Relaxed crystal structures

Sc8In23MoS48 (R3), relaxed in r2SCAN:
{"group": "R3", "cell": {"a": 13.122, "c": 35.319}, "sites": [["Mo", "3a", 0, 0, 0.2519], ["Sc", "3a", 0, 0, -0.0001], ["Sc", "3a", 0, 0, 0.4999], ["Sc", "9b", 0.4999, -0.0013, -0.0003], ["Sc", "9b", 0.5011, 0.002, 0.5007], ["In", "3a", 0, 0, 0.1025], ["In", "3a", 0, 0, 0.6025], ["In", "9b", 0.4996, 0, 0.1028], ["In", "9b", 0.5001, 0.0007, 0.6019], ["In", "3a", 0, 0, 0.7483], ["In", "9b", 0.5001, -0.0005, 0.2487], ["In", "9b", 0.4998, -0.0001, 0.749], ["In", "3a", 0, 0, 0.352], ["In", "3a", 0, 0, 0.8508], ["In", "9b", 0.4996, 0.0001, 0.3515], ["In", "9b", 0.4996, -0.0038, 0.8522], ["S", "9b", 0.0025, 0.3515, 0.0485], ["S", "9b", 0.5008, 0.3509, 0.0489], ["S", "9b", 0.0013, 0.8504, 0.0489], ["S", "9b", 0.5015, 0.8505, 0.0489], ["S", "9b", 0.0017, 0.35, 0.5489], ["S", "9b", 0.5109, 0.3512, 0.5495], ["S", "9b", 0.0001, 0.8496, 0.5491], ["S", "9b", 0.5017, 0.8509, 0.5489], ["S", "9b", 0.0054, 0.1515, 0.2974], ["S", "9b", 0.5033, 0.154, 0.2992], ["S", "9b", 0.0036, 0.6548, 0.2991], ["S", "9b", 0.5041, 0.6545, 0.2994], ["S", "9b", 0.0054, 0.1555, 0.7991], ["S", "9b", 0.5034, 0.1536, 0.7996], ["S", "9b", 0.0042, 0.6545, 0.7996], ["S", "9b", 0.5038, 0.6542, 0.7992]]}

Sc8In23MoS47Cl (P1), relaxed in r2SCAN:
{"group": "P1", "cell": {"a": 14.024, "b": 13.985, "c": 14.035, "alpha": 55.97, "beta": 55.82, "gamma": 55.96}, "sites": [["Mo", "1a", 0.2514, 0.2487, 0.2529], ["Cl", "1a", 0.3045, 0.451, 0.1318], ["Sc", "1a", 0.0001, -0.0005, 0], ["Sc", "1a", 0.4986, 0.0017, 0.0018], ["Sc", "1a", -0.0008, 0.4983, -0.0005], ["Sc", "1a", 0.0018, 0.0034, 0.4979], ["Sc", "1a", 0.5085, 0.5009, -0.0045], ["Sc", "1a", 0.4993, -0.0009, 0.4996], ["Sc", "1a", 0.0013, 0.5002, 0.4967], ["Sc", "1a", 0.4992, 0.4998, 0.5007], ["In", "1a", 0.1015, 0.1003, 0.1044], ["In", "1a", 0.6013, 0.1021, 0.1027], ["In", "1a", 0.0837, 0.6117, 0.0951], ["In", "1a", 0.1028, 0.1044, 0.6003], ["In", "1a", 0.6014, 0.6052, 0.1029], ["In", "1a", 0.6042, 0.1022, 0.604], ["In", "1a", 0.1039, 0.6016, 0.6017], ["In", "1a", 0.6025, 0.6006, 0.6038], ["In", "1a", 0.7476, 0.249, 0.2492], ["In", "1a", 0.2501, 0.7493, 0.2486], ["In", "1a", 0.2465, 0.2491, 0.7539], ["In", "1a", 0.7447, 0.7496, 0.2522], ["In", "1a", 0.7483, 0.2493, 0.7478], ["In", "1a", 0.2488, 0.7503, 0.747], ["In", "1a", 0.7503, 0.7479, 0.7466], ["In", "1a", 0.3563, 0.3429, 0.3666], ["In", "1a", 0.8561, 0.3526, 0.3479], ["In", "1a", 0.3486, 0.8559, 0.352], ["In", "1a", 0.352, 0.3484, 0.8577], ["In", "1a", 0.8513, 0.8525, 0.3505], ["In", "1a", 0.8546, 0.3484, 0.8499], ["In", "1a", 0.3542, 0.8508, 0.8505], ["In", "1a", 0.8504, 0.8536, 0.847], ["S", "1a", 0.0619, 0.3916, 0.1959], ["S", "1a", 0.5467, 0.3976, 0.1994], ["S", "1a", 0.051, 0.8967, 0.1984], ["S", "1a", 0.0527, 0.3967, 0.6951], ["S", "1a", 0.5493, 0.899, 0.1992], ["S", "1a", 0.549, 0.3987, 0.6993], ["S", "1a", 0.0505, 0.8998, 0.6965], ["S", "1a", 0.5527, 0.8975, 0.6967], ["S", "1a", 0.1998, 0.0634, 0.3878], ["S", "1a", 0.6965, 0.0512, 0.3978], ["S", "1a", 0.2011, 0.5487, 0.3942], ["S", "1a", 0.1988, 0.0484, 0.8995], ["S", "1a", 0.699, 0.549, 0.3989], ["S", "1a", 0.6978, 0.0511, 0.8981], ["S", "1a", 0.1958, 0.5529, 0.8958], ["S", "1a", 0.7024, 0.5473, 0.8992], ["S", "1a", 0.389, 0.1982, 0.0619], ["S", "1a", 0.8978, 0.1981, 0.0506], ["S", "1a", 0.3981, 0.6969, 0.0503], ["S", "1a", 0.3989, 0.1911, 0.5595], ["S", "1a", 0.8874, 0.6986, 0.0519], ["S", "1a", 0.8982, 0.2009, 0.5487], ["S", "1a", 0.3988, 0.6999, 0.5491], ["S", "1a", 0.9015, 0.6978, 0.5473], ["S", "1a", 0.802, 0.4495, 0.1454], ["S", "1a", 0.3027, 0.95, 0.145], ["S", "1a", 0.3023, 0.4498, 0.6464], ["S", "1a", 0.8025, 0.9494, 0.1453], ["S", "1a", 0.8044, 0.4496, 0.6445], ["S", "1a", 0.3032, 0.9502, 0.645], ["S", "1a", 0.806, 0.9499, 0.6417], ["S", "1a", 0.1512, 0.3046, 0.4388], ["S", "1a", 0.6448, 0.303, 0.45], ["S", "1a", 0.145, 0.8044, 0.4497], ["S", "1a", 0.1443, 0.3014, 0.9522], ["S", "1a", 0.6458, 0.8017, 0.4516], ["S", "1a", 0.6433, 0.3031, 0.95], ["S", "1a", 0.1446, 0.801, 0.9506], ["S", "1a", 0.643, 0.8055, 0.9478], ["S", "1a", 0.4417, 0.1493, 0.3023], ["S", "1a", 0.9493, 0.1456, 0.3032], ["S", "1a", 0.45, 0.6455, 0.3034], ["S", "1a", 0.45, 0.1449, 0.8053], ["S", "1a", 0.9513, 0.6433, 0.3008], ["S", "1a", 0.9498, 0.1442, 0.8034], ["S", "1a", 0.4502, 0.6439, 0.8044], ["S", "1a", 0.9498, 0.6439, 0.8028]]}

MgSc8In22TcS48 (R3), relaxed in r2SCAN:
{"group": "R3", "cell": {"a": 13.102, "c": 35.254}, "sites": [["Tc", "3a", 0, 0, 0.2531], ["Mg", "3a", 0, 0, 0.3512], ["Sc", "3a", 0, 0, 0.0002], ["Sc", "3a", 0, 0, 0.5002], ["Sc", "9b", 0.499, -0.0059, 0.0007], ["Sc", "9b", 0.4987, 0.001, 0.5003], ["In", "3a", 0, 0, 0.1024], ["In", "3a", 0, 0, 0.6037], ["In", "9b", 0.4994, -0.0031, 0.102], ["In", "9b", 0.4985, -0.0004, 0.602], ["In", "3a", 0, 0, 0.7482], ["In", "9b", 0.5001, -0.0019, 0.2489], ["In", "9b", 0.5032, 0.0024, 0.7484], ["In", "3a", 0, 0, 0.8507], ["In", "9b", 0.4988, -0.0006, 0.3515], ["In", "9b", 0.4983, -0.0046, 0.8519], ["S", "9b", 0.0041, 0.3515, 0.0482], ["S", "9b", 0.5008, 0.3508, 0.049], ["S", "9b", 0.0009, 0.8499, 0.049], ["S", "9b", 0.4976, 0.8472, 0.0494], ["S", "9b", 0.0022, 0.3502, 0.549], ["S", "9b", 0.5158, 0.3502, 0.5503], ["S", "9b", -0.0018, 0.8484, 0.5496], ["S", "9b", 0.5024, 0.8521, 0.5489], ["S", "9b", 0.0031, 0.1477, 0.297], ["S", "9b", 0.5042, 0.154, 0.2991], ["S", "9b", 0.0032, 0.6559, 0.2991], ["S", "9b", 0.5057, 0.6556, 0.2998], ["S", "9b", 0.0034, 0.1552, 0.7991], ["S", "9b", 0.5034, 0.1532, 0.8001], ["S", "9b", 0.0057, 0.6553, 0.8003], ["S", "9b", 0.5043, 0.6545, 0.7989]]}

CaSc8In22TcS48 (R3), relaxed in r2SCAN:
{"group": "R3", "cell": {"a": 13.134, "c": 35.331}, "sites": [["Tc", "3a", 0, 0, 0.2523], ["Ca", "3a", 0, 0, 0.3511], ["Sc", "3a", 0, 0, 0.0001], ["Sc", "3a", 0, 0, 0.4999], ["Sc", "9b", 0.5016, -0.0021, 0.0004], ["Sc", "9b", 0.4975, 0.0002, 0.5003], ["In", "3a", 0, 0, 0.1022], ["In", "3a", 0, 0, 0.6033], ["In", "9b", 0.5015, -0.0016, 0.1025], ["In", "9b", 0.4975, -0.0011, 0.6015], ["In", "3a", 0, 0, 0.7477], ["In", "9b", 0.501, -0.0016, 0.249], ["In", "9b", 0.5003, -0.0016, 0.7492], ["In", "3a", 0, 0, 0.8505], ["In", "9b", 0.4976, -0.0006, 0.3517], ["In", "9b", 0.4987, -0.0041, 0.8522], ["S", "9b", 0.005, 0.3528, 0.0481], ["S", "9b", 0.5012, 0.3487, 0.0489], ["S", "9b", -0.0004, 0.85, 0.0489], ["S", "9b", 0.5092, 0.8593, 0.0505], ["S", "9b", 0.0037, 0.3499, 0.5485], ["S", "9b", 0.5164, 0.3511, 0.5498], ["S", "9b", -0.0014, 0.8488, 0.5495], ["S", "9b", 0.5017, 0.8518, 0.5489], ["S", "9b", 0.0087, 0.1549, 0.2942], ["S", "9b", 0.504, 0.1536, 0.2991], ["S", "9b", 0.0018, 0.6552, 0.299], ["S", "9b", 0.5046, 0.6549, 0.2996], ["S", "9b", 0.0032, 0.1547, 0.7989], ["S", "9b", 0.5033, 0.1533, 0.7998], ["S", "9b", 0.007, 0.656, 0.8012], ["S", "9b", 0.5036, 0.6544, 0.7991]]}

MgSc7In23TcS48 (R3), relaxed in r2SCAN:
{"group": "R3", "cell": {"a": 13.113, "c": 35.275}, "sites": [["Tc", "3a", 0, 0, 0.0033], ["Mg", "3a", 0, 0, 0.103], ["Sc", "3a", 0, 0, 0.4993], ["Sc", "9b", 0.4986, -0.0012, 0.0002], ["Sc", "9b", 0.4998, 0.002, 0.4997], ["In", "3a", 0, 0, 0.6021], ["In", "9b", 0.501, -0.0006, 0.1024], ["In", "9b", 0.4976, -0.0042, 0.6034], ["In", "3a", 0, 0, 0.2483], ["In", "3a", 0, 0, 0.749], ["In", "9b", 0.5023, -0.0027, 0.2476], ["In", "9b", 0.4953, -0.0049, 0.7488], ["In", "3a", 0, 0, 0.352], ["In", "3a", 0, 0, 0.8513], ["In", "9b", 0.5012, 0.0003, 0.3512], ["In", "9b", 0.4949, -0.0042, 0.8507], ["S", "9b", 0.0002, 0.3497, 0.049], ["S", "9b", 0.5018, 0.3508, 0.0487], ["S", "9b", -0.0028, 0.8544, 0.0486], ["S", "9b", 0.504, 0.8507, 0.0488], ["S", "9b", 0.0044, 0.3529, 0.5505], ["S", "9b", 0.5004, 0.351, 0.5497], ["S", "9b", -0.0033, 0.8481, 0.5486], ["S", "9b", 0.5009, 0.8503, 0.5493], ["S", "9b", 0.002, 0.1539, 0.2996], ["S", "9b", 0.5146, 0.166, 0.3019], ["S", "9b", 0.0046, 0.6544, 0.2992], ["S", "9b", 0.5048, 0.6526, 0.2989], ["S", "9b", 0.0032, 0.1542, 0.7995], ["S", "9b", 0.5033, 0.1544, 0.7992], ["S", "9b", 0.0062, 0.6553, 0.7985], ["S", "9b", 0.502, 0.6543, 0.7999]]}

MgSc7In23TcS48 (R3), relaxed in r2SCANh:
{"group": "R3", "cell": {"a": 13.094, "c": 35.114}, "sites": [["Tc", "3a", 0, 0, 0.0032], ["Mg", "3a", 0, 0, 0.1028], ["Sc", "3a", 0, 0, 0.499], ["Sc", "9b", 0.4984, -0.0013, 0], ["Sc", "9b", 0.4998, 0.0019, 0.4995], ["In", "3a", 0, 0, 0.6018], ["In", "9b", 0.501, -0.0006, 0.1021], ["In", "9b", 0.4975, -0.0042, 0.6031], ["In", "3a", 0, 0, 0.2484], ["In", "3a", 0, 0, 0.7492], ["In", "9b", 0.5025, -0.003, 0.2478], ["In", "9b", 0.4953, -0.0048, 0.749], ["In", "3a", 0, 0, 0.3523], ["In", "3a", 0, 0, 0.8517], ["In", "9b", 0.5014, 0.0003, 0.3515], ["In", "9b", 0.4945, -0.0045, 0.8512], ["S", "9b", 0.0005, 0.3486, 0.0489], ["S", "9b", 0.5024, 0.35, 0.0486], ["S", "9b", -0.0023, 0.8535, 0.0485], ["S", "9b", 0.5044, 0.8497, 0.0487], ["S", "9b", 0.0051, 0.3524, 0.5505], ["S", "9b", 0.5008, 0.3501, 0.5496], ["S", "9b", -0.0034, 0.847, 0.5484], ["S", "9b", 0.5015, 0.8493, 0.5492], ["S", "9b", 0.0011, 0.1536, 0.2996], ["S", "9b", 0.5136, 0.1656, 0.302], ["S", "9b", 0.0037, 0.6543, 0.2991], ["S", "9b", 0.5036, 0.652, 0.2989], ["S", "9b", 0.002, 0.1538, 0.7996], ["S", "9b", 0.5021, 0.1541, 0.7992], ["S", "9b", 0.0051, 0.6548, 0.7984], ["S", "9b", 0.501, 0.6535, 0.8002]]}

MnSc8In22TcS48 (R3), relaxed in r2SCAN:
{"group": "R3", "cell": {"a": 13.098, "c": 35.265}, "sites": [["Tc", "3a", 0, 0, 0.3429], ["Mn", "3a", 0, 0, 0.2473], ["Sc", "3a", 0, 0, -0.0008], ["Sc", "3a", 0, 0, 0.5002], ["Sc", "9b", 0.4967, -0.0073, 0.0006], ["Sc", "9b", 0.5048, 0.0042, 0.5001], ["In", "3a", 0, 0, 0.1024], ["In", "3a", 0, 0, 0.603], ["In", "9b", 0.4976, 0.0037, 0.1031], ["In", "9b", 0.5046, 0.003, 0.6013], ["In", "3a", 0, 0, 0.7485], ["In", "9b", 0.4976, -0.0008, 0.2486], ["In", "9b", 0.5035, 0.005, 0.7472], ["In", "3a", 0, 0, 0.8518], ["In", "9b", 0.5003, -0.0002, 0.351], ["In", "9b", 0.5002, -0.0023, 0.8512], ["S", "9b", 0.0007, 0.3505, 0.0491], ["S", "9b", 0.5005, 0.3528, 0.049], ["S", "9b", 0.0023, 0.8503, 0.0483], ["S", "9b", 0.4863, 0.8326, 0.0458], ["S", "9b", -0.001, 0.3505, 0.5491], ["S", "9b", 0.5057, 0.35, 0.5485], ["S", "9b", 0.0005, 0.8499, 0.549], ["S", "9b", 0.5037, 0.8508, 0.5484], ["S", "9b", 0.0053, 0.1485, 0.2989], ["S", "9b", 0.5008, 0.1542, 0.2989], ["S", "9b", 0.0053, 0.6555, 0.2991], ["S", "9b", 0.5057, 0.6557, 0.2996], ["S", "9b", 0.0082, 0.1559, 0.7995], ["S", "9b", 0.5034, 0.1546, 0.799], ["S", "9b", 0.0006, 0.6523, 0.7974], ["S", "9b", 0.5045, 0.6535, 0.7983]]}

NiSc8In22TcS48 (R3), relaxed in r2SCAN:
{"group": "R3", "cell": {"a": 13.075, "c": 35.222}, "sites": [["Tc", "3a", 0, 0, 0.3431], ["Ni", "3a", 0, 0, 0.2497], ["Sc", "3a", 0, 0, -0.001], ["Sc", "3a", 0, 0, 0.5001], ["Sc", "9b", 0.4965, -0.0083, 0.0003], ["Sc", "9b", 0.5054, 0.0063, 0.5008], ["In", "3a", 0, 0, 0.1022], ["In", "3a", 0, 0, 0.603], ["In", "9b", 0.4977, 0.0042, 0.1035], ["In", "9b", 0.5056, 0.0054, 0.6011], ["In", "3a", 0, 0, 0.7484], ["In", "9b", 0.498, -0.0008, 0.2488], ["In", "9b", 0.5034, 0.0051, 0.7477], ["In", "3a", 0, 0, 0.8516], ["In", "9b", 0.5, 0.0001, 0.3511], ["In", "9b", 0.4998, -0.0057, 0.8522], ["S", "9b", 0.0018, 0.3515, 0.0488], ["S", "9b", 0.5, 0.3532, 0.0491], ["S", "9b", 0.0027, 0.8503, 0.0483], ["S", "9b", 0.4864, 0.832, 0.0456], ["S", "9b", -0.0006, 0.3498, 0.5491], ["S", "9b", 0.5131, 0.3509, 0.5493], ["S", "9b", -0.0002, 0.8491, 0.549], ["S", "9b", 0.5041, 0.8517, 0.5485], ["S", "9b", 0.0077, 0.1462, 0.2971], ["S", "9b", 0.4998, 0.1541, 0.2989], ["S", "9b", 0.0049, 0.6554, 0.2993], ["S", "9b", 0.5057, 0.6559, 0.2998], ["S", "9b", 0.0096, 0.1569, 0.7995], ["S", "9b", 0.503, 0.1544, 0.7992], ["S", "9b", 0.0013, 0.6527, 0.7979], ["S", "9b", 0.5042, 0.6532, 0.7983]]}

CdSc8In22TcS48 (R3), relaxed in r2SCAN:
{"group": "R3", "cell": {"a": 13.121, "c": 35.312}, "sites": [["Tc", "3a", 0, 0, 0.3434], ["Cd", "3a", 0, 0, 0.2414], ["Sc", "3a", 0, 0, -0.0006], ["Sc", "3a", 0, 0, 0.5003], ["Sc", "9b", 0.4964, -0.0068, 0.0005], ["Sc", "9b", 0.5037, 0.0019, 0.4995], ["In", "3a", 0, 0, 0.1024], ["In", "3a", 0, 0, 0.603], ["In", "9b", 0.498, 0.0039, 0.1028], ["In", "9b", 0.5043, 0.0021, 0.602], ["In", "3a", 0, 0, 0.7483], ["In", "9b", 0.4975, 0, 0.2484], ["In", "9b", 0.5032, 0.0045, 0.747], ["In", "3a", 0, 0, 0.8521], ["In", "9b", 0.5003, -0.0006, 0.3509], ["In", "9b", 0.5007, 0.0018, 0.8506], ["S", "9b", 0, 0.3499, 0.0493], ["S", "9b", 0.5011, 0.3529, 0.0488], ["S", "9b", 0.0021, 0.8502, 0.0484], ["S", "9b", 0.4862, 0.833, 0.046], ["S", "9b", -0.0014, 0.3513, 0.5491], ["S", "9b", 0.4946, 0.3491, 0.5481], ["S", "9b", 0.0021, 0.8514, 0.5489], ["S", "9b", 0.5027, 0.8498, 0.5484], ["S", "9b", 0.0036, 0.1498, 0.3002], ["S", "9b", 0.5015, 0.1544, 0.299], ["S", "9b", 0.0056, 0.6547, 0.2993], ["S", "9b", 0.5059, 0.6557, 0.2993], ["S", "9b", 0.0071, 0.1547, 0.7993], ["S", "9b", 0.5038, 0.1552, 0.7987], ["S", "9b", -0.0002, 0.6519, 0.797], ["S", "9b", 0.5042, 0.6535, 0.7986]]}

MgSc8In22TcS48 (P1), relaxed in r2SCAN:
{"group": "P1", "cell": {"a": 13.983, "b": 13.978, "c": 13.984, "alpha": 55.88, "beta": 55.91, "gamma": 55.9}, "sites": [["Tc", "1a", 0.097, 0.0981, 0.0922], ["Mg", "1a", 0.2496, 0.25, 0.7518], ["Sc", "1a", 0.0008, -0.0015, -0.0021], ["Sc", "1a", 0.4941, 0.0011, 0.001], ["Sc", "1a", 0.0036, 0.4927, 0.0001], ["Sc", "1a", -0.0012, 0.0024, 0.4936], ["Sc", "1a", 0.5001, 0.4989, 0.0005], ["Sc", "1a", 0.498, 0.0039, 0.5007], ["Sc", "1a", 0.0009, 0.4993, 0.5027], ["Sc", "1a", 0.4977, 0.4999, 0.5019], ["In", "1a", 0.6014, 0.1035, 0.1007], ["In", "1a", 0.1009, 0.6002, 0.1049], ["In", "1a", 0.1037, 0.1016, 0.6014], ["In", "1a", 0.6029, 0.6029, 0.1018], ["In", "1a", 0.5973, 0.1036, 0.6053], ["In", "1a", 0.1037, 0.598, 0.6046], ["In", "1a", 0.6027, 0.6044, 0.6034], ["In", "1a", 0.2493, 0.2491, 0.2482], ["In", "1a", 0.7492, 0.2485, 0.2504], ["In", "1a", 0.249, 0.7496, 0.2494], ["In", "1a", 0.7479, 0.7494, 0.2476], ["In", "1a", 0.7487, 0.2476, 0.7483], ["In", "1a", 0.2469, 0.747, 0.7502], ["In", "1a", 0.7488, 0.7488, 0.7478], ["In", "1a", 0.3529, 0.3481, 0.3558], ["In", "1a", 0.8492, 0.3556, 0.3513], ["In", "1a", 0.3499, 0.8505, 0.3559], ["In", "1a", 0.3544, 0.3482, 0.8477], ["In", "1a", 0.8493, 0.8533, 0.3504], ["In", "1a", 0.8572, 0.3526, 0.8463], ["In", "1a", 0.3477, 0.8534, 0.8548], ["In", "1a", 0.8518, 0.8509, 0.8509], ["S", "1a", 0.0494, 0.3976, 0.1999], ["S", "1a", 0.5504, 0.3984, 0.1993], ["S", "1a", 0.0522, 0.9036, 0.1945], ["S", "1a", 0.0554, 0.3942, 0.697], ["S", "1a", 0.5464, 0.899, 0.198], ["S", "1a", 0.5514, 0.3985, 0.6979], ["S", "1a", 0.0504, 0.8982, 0.6954], ["S", "1a", 0.5486, 0.8975, 0.7003], ["S", "1a", 0.1981, 0.0504, 0.3971], ["S", "1a", 0.6991, 0.0504, 0.3979], ["S", "1a", 0.1996, 0.5504, 0.3976], ["S", "1a", 0.192, 0.0566, 0.9004], ["S", "1a", 0.6961, 0.5525, 0.3988], ["S", "1a", 0.6965, 0.0499, 0.8987], ["S", "1a", 0.199, 0.545, 0.8992], ["S", "1a", 0.6997, 0.5489, 0.8984], ["S", "1a", 0.397, 0.2, 0.0491], ["S", "1a", 0.9028, 0.1947, 0.0523], ["S", "1a", 0.3976, 0.6988, 0.0509], ["S", "1a", 0.395, 0.1969, 0.5551], ["S", "1a", 0.8982, 0.6955, 0.0506], ["S", "1a", 0.899, 0.1977, 0.5469], ["S", "1a", 0.3987, 0.6977, 0.5522], ["S", "1a", 0.8986, 0.7006, 0.5483], ["S", "1a", 0.3027, 0.45, 0.1461], ["S", "1a", 0.8026, 0.4491, 0.1466], ["S", "1a", 0.2849, 0.9653, 0.1381], ["S", "1a", 0.3042, 0.4462, 0.6466], ["S", "1a", 0.8025, 0.95, 0.1438], ["S", "1a", 0.8036, 0.4492, 0.6435], ["S", "1a", 0.3018, 0.9491, 0.6487], ["S", "1a", 0.8021, 0.9512, 0.6438], ["S", "1a", 0.145, 0.3029, 0.4493], ["S", "1a", 0.6477, 0.3017, 0.45], ["S", "1a", 0.146, 0.8016, 0.4505], ["S", "1a", 0.1373, 0.2868, 0.9647], ["S", "1a", 0.6431, 0.8056, 0.4486], ["S", "1a", 0.6495, 0.3019, 0.9502], ["S", "1a", 0.1438, 0.801, 0.9505], ["S", "1a", 0.6439, 0.8041, 0.9494], ["S", "1a", 0.4501, 0.1444, 0.3021], ["S", "1a", 0.9645, 0.1398, 0.2849], ["S", "1a", 0.4489, 0.6493, 0.3015], ["S", "1a", 0.4458, 0.1438, 0.806], ["S", "1a", 0.9497, 0.6475, 0.3034], ["S", "1a", 0.9494, 0.1446, 0.8018], ["S", "1a", 0.4485, 0.6448, 0.8046], ["S", "1a", 0.9498, 0.643, 0.8042]]}
